Relaxed structures: Fm-3m CaTe(100) on P42/nmc HfO2(001)

5 cells of CaTe(100) on 8 of HfO2(001), with [031] along [110]; the film is strained by +0.2% and +0.2% in the plane and +0.1% along its normal. The learned potential PET-MAD placed the film on the substrate, for up to three pairs of terminations. DFT then relaxed up to 6 Å on each side of the interface, with the rest of the substrate held and the rest of the film rigid, and the same atoms of each slab alone.

The strained slab of Fm-3m CaTe(100) alone (30 Ca and 30 Te atoms), relaxed in r2SCAN+rVV10:
60
Lattice="7.1284 7.1284 0 -7.1284 7.1284 0 0 0 30.24" pbc="T T F"
Te -1.369 2.695 7.125
Te 4.333 5.544 7.128
Te 0.055 6.972 7.125
Te -4.225 8.398 7.124
Te 1.481 11.248 7.124
Ca 1.484 4.12 7.292
Ca -2.795 5.545 7.291
Ca 2.908 8.394 7.29
Ca -1.37 9.822 7.291
Ca 0.058 14.101 7.295
Ca -1.372 2.695 10.322
Ca 4.331 5.546 10.319
Ca 0.053 6.972 10.321
Ca -4.224 8.398 10.322
Ca 1.48 11.249 10.32
Te 1.477 4.121 10.376
Te -2.8 5.548 10.376
Te 2.903 8.399 10.376
Te -1.374 9.824 10.376
Te 0.053 14.102 10.378
Te -1.373 2.694 13.527
Ca 1.478 4.12 13.527
Ca -2.799 5.546 13.527
Te 4.33 5.546 13.527
Te 0.053 6.971 13.527
Te -4.224 8.397 13.527
Ca 2.904 8.397 13.527
Ca -1.373 9.823 13.527
Te 1.478 11.249 13.527
Ca 0.053 14.1 13.527
Ca -1.373 2.694 16.712
Te 1.478 4.12 16.712
Te -2.799 5.546 16.712
Ca 4.33 5.546 16.712
Ca 0.053 6.971 16.712
Ca -4.224 8.397 16.712
Te 2.904 8.397 16.712
Te -1.373 9.823 16.712
Ca 1.478 11.249 16.712
Te 0.053 14.1 16.712
Te -1.371 2.698 19.862
Ca 1.485 4.124 19.914
Ca -2.792 5.55 19.914
Te 4.332 5.549 19.862
Te 0.055 6.975 19.862
Te -4.222 8.4 19.862
Ca 2.91 8.401 19.914
Ca -1.367 9.827 19.914
Te 1.48 11.252 19.862
Ca 0.059 14.104 19.914
Ca -1.37 2.695 22.952
Ca 4.333 5.546 22.952
Ca 0.056 6.972 22.952
Ca -4.221 8.397 22.952
Ca 1.482 11.249 22.952
Te 1.481 4.121 23.116
Te -2.797 5.547 23.116
Te 2.906 8.398 23.116
Te -1.371 9.824 23.116
Te 0.055 14.101 23.116
